Relaxed structures from a DFT study of the etch step *AlF + HCl(g) → *AlF-Cl + H (on 1 N) (HCl splitting its H-Cl bond) on AlN(10-10), with one F on each top Al and one H on each top N

They can include metastable forms, forms that only their symmetry keeps from distorting, and reference structures, such as a clean host or a free molecule. Many lattices were held, and may come from another functional. Learned potentials proposed many of the starting structures, and made any amorphous part.

A slab (48 Al, 1 Cl, 12 F, 13 H and 48 N atoms), relaxed in r2SCAN+rVV10 with the first 60 atoms held:
122
Lattice="10.556 0 0 -4.6852 8.7729 0 0 0 27.5" pbc="T T F"
F 1.662 0.183 6
F 4.399 1.645 6
F 7.137 3.107 6
F -0.681 4.57 6
F 2.057 6.031 6
F 4.794 7.494 6
H 8.136 1.237 6.637
H 0.318 2.699 6.636
H 3.056 4.161 6.636
H 5.794 5.623 6.637
H -2.025 7.085 6.637
H 0.713 8.548 6.637
Al 1.38 0.71 7.552
N 8.307 0.917 7.597
Al 4.118 2.172 7.552
N 0.489 2.379 7.597
Al 6.856 3.635 7.552
N 3.227 3.841 7.597
Al -0.963 5.097 7.552
N 5.964 5.304 7.597
Al 1.775 6.559 7.552
N -1.854 6.766 7.597
Al 4.513 8.021 7.552
N 0.884 8.228 7.597
Al 6.636 0.751 8.45
N 3.015 0.944 8.467
Al -1.182 2.213 8.45
N 5.753 2.406 8.467
Al 1.556 3.675 8.45
N -2.065 3.868 8.467
Al 4.294 5.137 8.45
N 0.672 5.33 8.467
Al -3.524 6.599 8.45
N 3.41 6.792 8.467
Al -0.787 8.061 8.45
N -4.408 8.254 8.467
N 6.924 0.213 10.236
N -0.894 1.675 10.236
N 1.843 3.137 10.236
N 4.581 4.599 10.236
N -3.237 6.062 10.236
N -0.499 7.524 10.236
Al 0 0 10.25
Al 2.738 1.462 10.25
Al 5.476 2.924 10.25
Al -2.342 4.386 10.25
Al 0.395 5.848 10.25
Al 3.133 7.311 10.25
Al 5.278 0.001 11.14
Al 8.015 1.463 11.14
Al 0.197 2.925 11.14
Al 2.935 4.387 11.14
Al 5.673 5.849 11.14
Al -2.145 7.311 11.14
N 1.646 0.213 11.15
N 4.383 1.675 11.15
N 7.121 3.137 11.151
N -0.697 4.6 11.15
N 2.041 6.062 11.15
N 4.779 7.524 11.15
Al 1.368 0.726 12.939
N 8.287 0.946 12.929
Al 4.11 2.192 12.935
N 0.47 2.4 12.925
Al 6.842 3.662 12.941
N 3.217 3.866 12.923
Al -0.976 5.123 12.935
N 5.961 5.343 12.946
Al 1.763 6.583 12.934
N -1.868 6.793 12.933
Al 4.497 8.044 12.939
N 0.871 8.253 12.921
Al 6.634 0.729 13.84
N 3.02 0.937 13.831
Al 9.373 2.202 13.82
N 5.752 2.412 13.833
Al 1.569 3.648 13.811
Al 4.301 5.123 13.818
N 0.678 5.315 13.819
N 3.405 6.796 13.842
Al -0.763 8.036 13.831
N 6.145 8.248 13.843
N -2.073 3.887 13.855
Al -3.493 6.589 13.865
Al 10.517 0.03 15.608
N 6.878 0.229 15.617
Al 2.736 1.479 15.606
N 9.645 1.681 15.593
Al 5.469 2.924 15.617
N 1.851 3.129 15.59
Al -2.345 4.425 15.645
N 4.59 4.592 15.597
Al 0.397 5.851 15.593
Al 3.073 7.359 15.622
N -0.479 7.483 15.583
N -3.205 6.107 15.713
N 2.06 6.007 16.449
N 1.61 0.222 16.455
Al 8.005 1.435 16.508
N 4.398 1.659 16.483
Al 0.216 2.883 16.495
N 7.133 3.126 16.479
Al 2.947 4.356 16.5
N -0.662 4.559 16.47
Al 5.643 5.856 16.463
N 4.76 7.511 16.47
Al -2.051 7.417 16.638
Al 0.519 8.702 16.699
H 1.47 0.602 17.401
H 4.164 2.004 17.422
H 1.906 6.357 17.403
H 4.583 7.84 17.427
H 6.966 3.372 17.459
H -0.781 4.812 17.455
F -1.006 8.247 17.864
F 1.438 8.201 18.035
F 8.412 1.043 18.077
F 0.524 2.419 18.068
F 3.244 3.858 18.066
F 5.748 5.321 18.104
H 6.935 5.684 18.663
Cl -2.383 6.238 18.897

A slab (48 Al, 1 Cl, 12 F, 13 H and 48 N atoms), relaxed in r2SCAN+rVV10 with the first 60 atoms held:
122
Lattice="10.556 0 0 -4.6852 8.7729 0 0 0 27.5" pbc="T T F"
F 1.662 0.183 6
F 4.399 1.645 6
F 7.137 3.107 6
F -0.681 4.57 6
F 2.057 6.031 6
F 4.794 7.494 6
H 8.136 1.237 6.637
H 0.318 2.699 6.636
H 3.056 4.161 6.636
H 5.794 5.623 6.637
H -2.025 7.085 6.637
H 0.713 8.548 6.637
Al 1.38 0.71 7.552
N 8.307 0.917 7.597
Al 4.118 2.172 7.552
N 0.489 2.379 7.597
Al 6.856 3.635 7.552
N 3.227 3.841 7.597
Al -0.963 5.097 7.552
N 5.964 5.304 7.597
Al 1.775 6.559 7.552
N -1.854 6.766 7.597
Al 4.513 8.021 7.552
N 0.884 8.228 7.597
Al 6.636 0.751 8.45
N 3.015 0.944 8.467
Al -1.182 2.213 8.45
N 5.753 2.406 8.467
Al 1.556 3.675 8.45
N -2.065 3.868 8.467
Al 4.294 5.137 8.45
N 0.672 5.33 8.467
Al -3.524 6.599 8.45
N 3.41 6.792 8.467
Al -0.787 8.061 8.45
N -4.408 8.254 8.467
N 6.924 0.213 10.236
N -0.894 1.675 10.236
N 1.843 3.137 10.236
N 4.581 4.599 10.236
N -3.237 6.062 10.236
N -0.499 7.524 10.236
Al 0 0 10.25
Al 2.738 1.462 10.25
Al 5.476 2.924 10.25
Al -2.342 4.386 10.25
Al 0.395 5.848 10.25
Al 3.133 7.311 10.25
Al 5.278 0.001 11.14
Al 8.015 1.463 11.14
Al 0.197 2.925 11.14
Al 2.935 4.387 11.14
Al 5.673 5.849 11.14
Al -2.145 7.311 11.14
N 1.646 0.213 11.15
N 4.383 1.675 11.15
N 7.121 3.137 11.151
N -0.697 4.6 11.15
N 2.041 6.062 11.15
N 4.779 7.524 11.15
Al 1.369 0.733 12.938
N 8.292 0.944 12.928
Al 4.107 2.195 12.939
N 0.475 2.407 12.928
Al 6.843 3.656 12.939
N 3.213 3.869 12.928
Al -0.974 5.119 12.939
N 5.95 5.33 12.928
Al 1.763 6.581 12.939
N -1.867 6.793 12.928
Al 4.501 8.042 12.938
N 0.869 8.255 12.929
Al 6.645 0.733 13.826
N 3.016 0.943 13.84
Al -1.173 2.195 13.823
N 5.751 2.407 13.842
Al 1.567 3.658 13.825
N -2.066 3.869 13.839
Al 4.305 5.118 13.827
N 0.672 5.332 13.842
Al -3.513 6.579 13.825
N 3.41 6.792 13.84
Al -0.776 8.041 13.828
N -4.407 8.253 13.837
Al -0.012 0.023 15.617
N 6.92 0.212 15.607
Al 2.728 1.484 15.622
N -0.895 1.675 15.603
Al 5.466 2.944 15.629
N 1.847 3.139 15.606
Al -2.351 4.402 15.626
N 4.585 4.601 15.613
Al 0.385 5.867 15.628
N -3.235 6.059 15.609
Al 3.12 7.332 15.623
N -0.503 7.521 15.614
N 1.657 0.19 16.466
Al 8.027 1.441 16.518
N 4.396 1.648 16.478
Al 0.21 2.901 16.516
N 7.134 3.107 16.472
Al 2.947 4.368 16.521
N -0.678 4.57 16.471
Al 5.683 5.837 16.517
N 2.056 6.036 16.477
Al -2.141 7.296 16.517
N 4.791 7.501 16.466
Al 0.602 8.754 16.522
H 1.483 0.513 17.426
H 4.224 1.97 17.439
H 1.885 6.356 17.439
H 4.622 7.823 17.428
H 7.012 3.404 17.45
H -0.854 4.832 17.451
F 8.312 0.89 18.063
F 0.513 2.353 18.059
F 3.238 3.846 18.074
F 5.965 5.379 18.096
F -1.92 6.806 18.099
F 0.87 8.219 18.075
H -2.635 5.144 19.34
Cl -2.111 3.984 19.542

A slab (48 Al, 1 Cl, 12 F, 13 H and 48 N atoms), relaxed in r2SCAN+rVV10 with the first 60 atoms held:
122
Lattice="10.556 0 0 -4.6852 8.7729 0 0 0 27.5" pbc="T T F"
F 1.662 0.183 6
F 4.399 1.645 6
F 7.137 3.107 6
F -0.681 4.57 6
F 2.057 6.031 6
F 4.794 7.494 6
H 8.136 1.237 6.637
H 0.318 2.699 6.636
H 3.056 4.161 6.636
H 5.794 5.623 6.637
H -2.025 7.085 6.637
H 0.713 8.548 6.637
Al 1.38 0.71 7.552
N 8.307 0.917 7.597
Al 4.118 2.172 7.552
N 0.489 2.379 7.597
Al 6.856 3.635 7.552
N 3.227 3.841 7.597
Al -0.963 5.097 7.552
N 5.964 5.304 7.597
Al 1.775 6.559 7.552
N -1.854 6.766 7.597
Al 4.513 8.021 7.552
N 0.884 8.228 7.597
Al 6.636 0.751 8.45
N 3.015 0.944 8.467
Al -1.182 2.213 8.45
N 5.753 2.406 8.467
Al 1.556 3.675 8.45
N -2.065 3.868 8.467
Al 4.294 5.137 8.45
N 0.672 5.33 8.467
Al -3.524 6.599 8.45
N 3.41 6.792 8.467
Al -0.787 8.061 8.45
N -4.408 8.254 8.467
N 6.924 0.213 10.236
N -0.894 1.675 10.236
N 1.843 3.137 10.236
N 4.581 4.599 10.236
N -3.237 6.062 10.236
N -0.499 7.524 10.236
Al 0 0 10.25
Al 2.738 1.462 10.25
Al 5.476 2.924 10.25
Al -2.342 4.386 10.25
Al 0.395 5.848 10.25
Al 3.133 7.311 10.25
Al 5.278 0.001 11.14
Al 8.015 1.463 11.14
Al 0.197 2.925 11.14
Al 2.935 4.387 11.14
Al 5.673 5.849 11.14
Al -2.145 7.311 11.14
N 1.646 0.213 11.15
N 4.383 1.675 11.15
N 7.121 3.137 11.151
N -0.697 4.6 11.15
N 2.041 6.062 11.15
N 4.779 7.524 11.15
Al 1.369 0.733 12.938
N 8.292 0.944 12.928
Al 4.106 2.195 12.939
N 0.475 2.407 12.928
Al 6.844 3.657 12.939
N 3.213 3.869 12.929
Al -0.973 5.119 12.939
N 5.95 5.33 12.929
Al 1.764 6.581 12.939
N -1.867 6.793 12.928
Al 4.501 8.042 12.938
N 0.869 8.255 12.929
Al 6.645 0.733 13.825
N 3.016 0.943 13.84
Al -1.172 2.196 13.823
N 5.751 2.408 13.842
Al 1.567 3.658 13.826
N -2.066 3.869 13.839
Al 4.305 5.118 13.828
N 0.672 5.332 13.842
Al -3.512 6.579 13.825
N 3.41 6.792 13.84
Al -0.776 8.041 13.828
N -4.407 8.253 13.837
Al -0.012 0.023 15.617
N 6.921 0.212 15.606
Al 2.728 1.484 15.623
N -0.894 1.676 15.603
Al 5.465 2.944 15.628
N 1.847 3.139 15.607
Al -2.351 4.401 15.625
N 4.585 4.601 15.614
Al 0.386 5.867 15.628
N -3.235 6.058 15.609
Al 3.12 7.332 15.623
N -0.502 7.521 15.613
N 1.658 0.189 16.467
Al 8.027 1.441 16.517
N 4.396 1.648 16.477
Al 0.209 2.903 16.517
N 7.134 3.106 16.47
Al 2.947 4.368 16.522
N -0.678 4.571 16.471
Al 5.683 5.838 16.517
N 2.057 6.036 16.477
Al -2.139 7.295 16.518
N 4.791 7.502 16.467
Al 0.603 8.753 16.521
H 1.485 0.51 17.428
H 4.225 1.968 17.439
H 7.012 3.401 17.449
H -0.855 4.838 17.449
H 1.886 6.357 17.439
H 4.621 7.825 17.428
F 8.313 0.892 18.063
F 0.508 2.359 18.063
F 3.241 3.848 18.076
F 5.963 5.384 18.099
F -1.914 6.807 18.098
F 0.873 8.22 18.074
H 7.817 5.089 19.37
Cl 8.42 3.964 19.545

A slab (48 Al, 1 Cl, 12 F, 13 H and 48 N atoms), relaxed in r2SCAN+rVV10 with the first 60 atoms held:
122
Lattice="10.556 0 0 -4.6852 8.7729 0 0 0 27.5" pbc="T T F"
F 1.662 0.183 6
F 4.399 1.645 6
F 7.137 3.107 6
F -0.681 4.57 6
F 2.057 6.031 6
F 4.794 7.494 6
H 8.136 1.237 6.637
H 0.318 2.699 6.636
H 3.056 4.161 6.636
H 5.794 5.623 6.637
H -2.025 7.085 6.637
H 0.713 8.548 6.637
Al 1.38 0.71 7.552
N 8.307 0.917 7.597
Al 4.118 2.172 7.552
N 0.489 2.379 7.597
Al 6.856 3.635 7.552
N 3.227 3.841 7.597
Al -0.963 5.097 7.552
N 5.964 5.304 7.597
Al 1.775 6.559 7.552
N -1.854 6.766 7.597
Al 4.513 8.021 7.552
N 0.884 8.228 7.597
Al 6.636 0.751 8.45
N 3.015 0.944 8.467
Al -1.182 2.213 8.45
N 5.753 2.406 8.467
Al 1.556 3.675 8.45
N -2.065 3.868 8.467
Al 4.294 5.137 8.45
N 0.672 5.33 8.467
Al -3.524 6.599 8.45
N 3.41 6.792 8.467
Al -0.787 8.061 8.45
N -4.408 8.254 8.467
N 6.924 0.213 10.236
N -0.894 1.675 10.236
N 1.843 3.137 10.236
N 4.581 4.599 10.236
N -3.237 6.062 10.236
N -0.499 7.524 10.236
Al 0 0 10.25
Al 2.738 1.462 10.25
Al 5.476 2.924 10.25
Al -2.342 4.386 10.25
Al 0.395 5.848 10.25
Al 3.133 7.311 10.25
Al 5.278 0.001 11.14
Al 8.015 1.463 11.14
Al 0.197 2.925 11.14
Al 2.935 4.387 11.14
Al 5.673 5.849 11.14
Al -2.145 7.311 11.14
N 1.646 0.213 11.15
N 4.383 1.675 11.15
N 7.121 3.137 11.151
N -0.697 4.6 11.15
N 2.041 6.062 11.15
N 4.779 7.524 11.15
Al 1.382 0.733 12.943
N 8.296 0.941 12.919
Al 4.107 2.19 12.938
N 0.487 2.408 12.919
Al 6.848 3.652 12.924
N 3.204 3.866 12.921
Al -0.971 5.122 12.942
N 5.94 5.318 12.907
Al 1.759 6.593 12.945
Al 4.499 8.046 12.941
N -1.863 6.799 12.959
N 0.851 8.256 12.953
Al 6.648 0.737 13.828
Al -1.155 2.179 13.809
N 5.761 2.413 13.813
Al 1.56 3.672 13.821
N -2.056 3.849 13.817
Al 4.29 5.122 13.809
Al 7.015 6.576 13.765
N 3.411 6.8 13.838
N -4.397 8.251 13.845
N 3.022 0.936 13.854
N 0.659 5.356 13.861
Al -0.774 8.038 13.927
N 7.188 5.92 15.52
Al 0.03 0.006 15.639
N 6.954 0.243 15.593
Al 2.762 1.513 15.616
N -0.85 1.666 15.584
Al 5.495 2.964 15.585
N 1.848 3.136 15.584
Al 8.226 4.346 15.599
N 4.566 4.589 15.571
Al 3.115 7.347 15.63
Al 0.38 5.894 15.663
N -0.486 7.568 15.789
H -2.756 6.613 15.933
N 4.449 1.707 16.437
N -0.679 4.559 16.447
Al 8.076 1.438 16.507
Al 0.226 2.907 16.497
N 7.156 3.092 16.462
Al 2.947 4.35 16.5
Al 5.597 5.797 16.544
N 2.076 6.008 16.455
N 4.804 7.502 16.487
N 1.677 0.252 16.565
Al 5.394 0.055 16.709
Al -1.706 7.853 17.238
H 1.362 0.747 17.42
H 4.236 2.07 17.375
H 6.982 3.414 17.421
H -0.882 4.835 17.415
H 1.952 6.36 17.413
H 4.619 7.83 17.445
F 3.178 3.779 18.047
F 1.624 8.176 17.984
F 8.49 1.041 18.068
F 0.523 2.406 18.059
F 5.696 5.15 18.071
F 3.998 0.016 18.217
Cl -2.287 6.336 18.585
